Relaxed point defects in BaBiO3 (C2/m)

Each is one defect in a periodic cell, named by the atoms that it adds and removes. Nearby atoms may have rearranged, and its site needn't be the most stable one. Unless it was free, the lattice is the bulk crystal's, which may come from another functional.

N in place of one O atom (Ba12Bi12NO35, charge -1), loosely relaxed in r2SCAN:
60
Lattice="-10.6408 0 0.0011 -5.3204 -9.2256 0.0005 3.4625 0 10.1274" pbc="T T T"
Bi -10.642 -6.156 0.012
Bi -5.323 -3.072 0.01
Bi -10.571 -0.004 0.026
O -8.563 -6.152 0.95
O -3.244 -3.089 0.951
N -8.593 -0.002 0.952
Ba -8.875 -9.222 1.305
Ba -3.572 -6.18 1.314
Ba -8.89 -3.044 1.313
O -11.251 -7.692 1.538
O -6.006 -7.65 1.502
O -5.995 -4.65 1.514
O -11.29 -4.562 1.515
O -0.714 -1.566 1.5
O -5.912 -1.52 1.531
Bi -7.118 -6.154 2.528
Bi -1.798 -3.075 2.53
Bi -7.134 0 2.487
O -13.526 -7.712 3.633
O -8.234 -7.655 3.555
O -8.242 -4.665 3.557
O -2.899 -4.573 3.562
O -2.938 -1.581 3.552
O -8.182 -1.531 3.629
Ba -5.299 -9.22 3.754
Ba -10.667 -6.171 3.763
Ba -5.352 -3.05 3.765
O -10.982 -9.222 4.066
O -5.665 -6.159 4.094
O -10.985 -3.045 4.097
Bi -8.921 -9.224 5.047
Bi -3.587 -6.154 5.062
Bi -8.906 -3.077 5.062
O -1.521 -6.145 6.033
O -6.841 -3.089 6.032
O -1.535 -0.008 6.027
Ba -12.5 -9.223 6.338
Ba -7.166 -6.145 6.369
Ba -1.847 -3.084 6.372
O 1.065 -1.503 6.548
O -4.283 -7.707 6.551
O -9.583 -7.642 6.56
O -9.602 -4.656 6.597
O -4.258 -4.562 6.592
O -4.28 -1.57 6.558
Bi -10.71 -6.153 7.612
Bi -5.386 -3.073 7.603
Bi -0.059 -0.001 7.591
O -11.835 -7.663 8.597
O -6.521 -7.716 8.614
O -1.218 -4.67 8.617
O -6.514 -4.567 8.615
O -6.532 -1.579 8.593
O -1.177 -1.521 8.617
Ba -3.6 -6.166 8.823
Ba -8.923 -3.053 8.823
Ba -3.616 0.001 8.814
O -3.916 -9.217 9.136
O -9.257 -6.151 9.18
O -3.936 -3.064 9.174

N in place of one O atom (Ba12Bi12NO35, charge +1), relaxed in r2SCAN:
60
Lattice="-10.6408 0 0.0011 -5.3204 -9.2256 0.0005 3.4625 0 10.1274" pbc="T T T"
Bi -10.636 -6.156 0.005
Bi -5.321 -3.066 0.01
Bi -10.584 -0.006 0.032
N -8.679 -0.28 0.994
O -8.676 -6.385 1.053
O -3.387 -3.294 1.074
Ba -3.538 -6.166 1.291
O -6.247 -4.579 1.34
Ba -8.866 -3.101 1.277
O -0.983 -1.481 1.301
Ba -3.541 -0.004 1.28
O -11.527 -7.634 1.389
O -5.923 -7.627 1.453
O -11.25 -4.533 1.471
O -5.87 -1.481 1.492
Bi -7.117 -6.15 2.53
Bi -1.794 -3.073 2.528
Bi -7.153 -0.008 2.495
O -13.612 -7.744 3.636
O -8.322 -4.702 3.596
O -2.982 -1.593 3.624
O -7.982 -7.728 3.725
O -2.667 -4.637 3.727
Ba -5.349 -9.219 3.784
Ba -10.696 -6.169 3.783
Ba -5.367 -3.054 3.787
O -7.918 -1.587 3.756
O -10.864 -9.003 3.977
O -5.541 -5.933 3.991
O -10.851 -2.823 3.979
Bi -8.919 -9.223 5.051
Bi -3.593 -6.143 5.067
Bi -8.905 -3.075 5.062
O -1.648 -6.344 6.137
O -6.964 -3.307 6.149
O -1.657 -0.222 6.132
Ba -12.472 -9.222 6.326
Ba -7.155 -6.161 6.349
Ba -1.818 -3.076 6.346
O -4.512 -7.645 6.423
O -9.825 -4.587 6.415
O -4.523 -1.49 6.395
O -9.546 -7.636 6.495
O -4.182 -4.52 6.545
O 1.121 -1.482 6.525
Bi -5.371 -9.222 7.605
Bi -10.715 -6.149 7.602
Bi -5.383 -3.067 7.602
O -6.577 -7.742 8.659
O -1.254 -4.682 8.671
O -6.606 -1.574 8.65
O -11.659 -7.723 8.758
Ba -3.606 -6.162 8.843
O -6.261 -4.618 8.798
O -0.925 -1.57 8.797
Ba -3.616 -0.002 8.824
Ba -8.943 -3.064 8.856
O -3.752 -9.018 9.09
O -9.128 -5.97 9.058
O -3.796 -2.843 9.055

N in place of one O atom (Ba12Bi12NO35, atomic moments summing to 1 μB), loosely relaxed in r2SCAN:
60
Lattice="-10.6408 0 0.0011 -5.3204 -9.2256 0.0005 3.4625 0 10.1274" pbc="T T T"
Bi -10.532 -6.181 0.044
Bi -10.527 -0.04 0.047
Bi -5.338 -2.985 0.055
O -8.508 -0.371 0.747
O -8.446 -6.383 0.967
Ba -3.462 -5.854 1.033
O -3.283 -3.003 0.997
Ba -8.897 -9.203 1.314
Ba -8.839 -3.106 1.262
O -11.253 -7.66 1.432
O -11.361 -4.575 1.419
O -6.1 -4.516 1.498
O -0.642 -1.57 1.524
O -5.939 -1.399 1.561
N -5.461 -7.637 1.909
Bi -12.555 -9.164 2.5
Bi -1.782 -3.089 2.536
Bi -7.014 -6.128 2.632
O -4.316 -7.587 2.741
O -8.366 -4.726 3.531
O -2.95 -4.593 3.533
O -8.191 -1.651 3.603
O -8.128 -7.709 3.705
O -2.818 -1.551 3.664
Ba -10.621 -6.173 3.801
Ba -5.357 -2.967 3.808
Ba -0.184 -0.299 3.967
O -10.947 -3.169 4.101
O -10.898 -9.103 4.169
O -5.755 -5.666 4.36
Bi -3.716 -6.136 4.971
Bi -8.89 -3.134 5.032
Bi -8.949 -9.204 5.074
O -1.552 -6.16 6.069
O -6.927 -3.102 6.099
O -6.983 -9.224 6.215
Ba -1.817 -3.135 6.403
Ba -7.158 -0.02 6.436
O -9.569 -7.656 6.499
Ba -7.197 -6.172 6.489
O -4.11 -4.622 6.486
O -4.321 -1.55 6.462
O 0.985 -1.492 6.466
O -4.358 -7.701 6.552
O -9.63 -4.646 6.582
Bi -10.702 -6.163 7.577
Bi -5.357 -3.081 7.57
Bi -0.044 -0.004 7.633
O -11.72 -7.695 8.631
O -6.573 -1.579 8.635
O -1.122 -1.538 8.646
O -6.456 -7.755 8.723
O -6.298 -4.615 8.676
Ba -8.858 -9.207 8.76
Ba -3.568 -6.14 8.76
O -1.104 -4.694 8.76
Ba -8.905 -3.053 8.817
O -9.07 -6.194 9.007
O -3.799 -3.015 9.053
O 1.456 -0.032 9.117

One interstitial H atom (Ba12Bi12HO36, charge +1), loosely relaxed in r2SCAN:
61
Lattice="-10.6408 0 0.0011 -5.3204 -9.2256 0.0005 3.4625 0 10.1274" pbc="T T T"
Bi -10.564 -6.178 0.012
Bi -5.336 -3.03 0.035
Bi -10.568 -0.047 0.002
O -8.526 -0.326 0.846
O -8.434 -6.465 0.96
O -3.27 -3.07 0.969
Ba -3.391 -5.918 1.087
Ba -8.883 -3.075 1.229
Ba -3.56 -0.027 1.266
O -11.512 -7.667 1.434
O -11.351 -4.554 1.452
O -6.118 -4.633 1.453
O -0.727 -1.53 1.525
O -5.905 -1.457 1.564
O -5.543 -7.585 1.842
H -4.708 -7.62 2.418
Bi -12.522 -9.208 2.49
Bi -1.8 -3.065 2.529
Bi -7.103 -6.108 2.597
O -13.964 -7.766 3.256
O -8.421 -4.679 3.468
O -2.863 -4.608 3.537
O -8.035 -7.708 3.617
O -2.908 -1.586 3.6
O -8.136 -1.521 3.609
Ba -10.729 -6.136 3.793
Ba -5.353 -3.041 3.819
Ba -0.149 -0.233 3.991
O -11.081 -8.963 4.073
O -10.983 -3.059 4.099
O -5.733 -5.809 4.2
Bi -8.982 -9.197 5.046
Bi -3.67 -6.144 4.999
Bi -8.918 -3.117 5.034
O -1.6 -6.247 6.105
O -6.931 -3.209 6.135
O -1.707 -0.115 6.206
Ba -7.179 -6.152 6.443
Ba -1.845 -3.082 6.399
O -4.481 -1.523 6.439
Ba -7.201 -0.006 6.39
O -4.452 -7.716 6.472
O -9.568 -7.614 6.503
O -9.707 -4.623 6.477
O -4.193 -4.551 6.537
O 0.973 -1.485 6.497
Bi -10.699 -6.151 7.567
Bi -5.383 -3.08 7.583
Bi -0.085 -0.004 7.621
O -6.592 -1.605 8.642
O -6.537 -7.757 8.674
O -11.658 -7.675 8.692
O -1.112 -4.67 8.699
O -6.297 -4.618 8.737
O -1.086 -1.531 8.719
Ba -8.911 -9.224 8.753
Ba -3.573 -6.154 8.751
Ba -8.945 -3.084 8.781
O -9.063 -6.048 8.982
O -3.842 -2.928 9.042
O -3.874 -9.136 9.077

One interstitial H atom (Ba12Bi12HO36, charge -1), loosely relaxed in r2SCAN:
61
Lattice="-10.6408 0 0.0011 -5.3204 -9.2256 0.0005 3.4625 0 10.1274" pbc="T T T"
Bi -10.543 -0.044 0.025
Bi -5.346 -3.021 0.052
O -8.592 -6.354 0.803
O -8.494 -0.389 0.815
O -3.218 -3.058 0.923
Ba -3.406 -5.874 1.099
Ba -8.896 -3.119 1.279
Ba -3.548 0 1.284
O -11.539 -7.638 1.453
O -11.295 -4.524 1.489
O -5.966 -4.477 1.525
O -0.75 -1.487 1.566
O -5.826 -1.391 1.571
O -5.31 -7.695 1.752
H -4.478 -7.775 2.348
Bi -12.503 -9.22 2.488
Bi -1.8 -3.058 2.532
Bi -7.076 -6.136 2.571
O -13.932 -7.806 3.297
O -2.849 -4.633 3.508
O -8.148 -7.833 3.629
O -8.447 -4.69 3.552
O -8.123 -1.563 3.557
O -2.961 -1.647 3.618
Ba -10.722 -6.151 3.787
Ba -5.362 -3.066 3.812
Ba -0.159 -0.205 3.979
O -11.123 -8.966 4.116
O -0.367 -3.009 4.13
O -5.689 -5.816 4.3
Bi -9.006 -9.208 5.037
Bi -3.682 -6.139 5.005
Bi -8.921 -3.114 5.018
O -1.568 -6.272 6.1
O -6.909 -3.202 6.098
O -1.673 -0.075 6.148
Ba -7.224 -6.142 6.405
Ba -1.852 -3.059 6.409
Ba -7.197 0 6.416
O -4.432 -7.657 6.52
O -9.546 -7.595 6.507
O -9.765 -4.565 6.492
O 1.043 -1.382 6.49
O -4.152 -4.543 6.568
O -4.438 -1.563 6.593
Bi -5.405 -9.191 7.61
Bi -10.721 -6.147 7.568
Bi -5.402 -3.11 7.607
O -6.627 -7.747 8.615
O -6.421 -4.654 8.635
O -6.629 -1.669 8.642
O -1.062 -1.508 8.615
O -11.647 -7.723 8.668
Ba -3.593 -6.141 8.747
O -1.206 -4.713 8.698
Ba -8.97 -3.063 8.746
Ba -3.6 -0.012 8.736
O -9.155 -5.993 8.963
O -3.91 -9.059 9.118
O -3.937 -3.06 9.149
Bi -7.118 -6.173 10.118
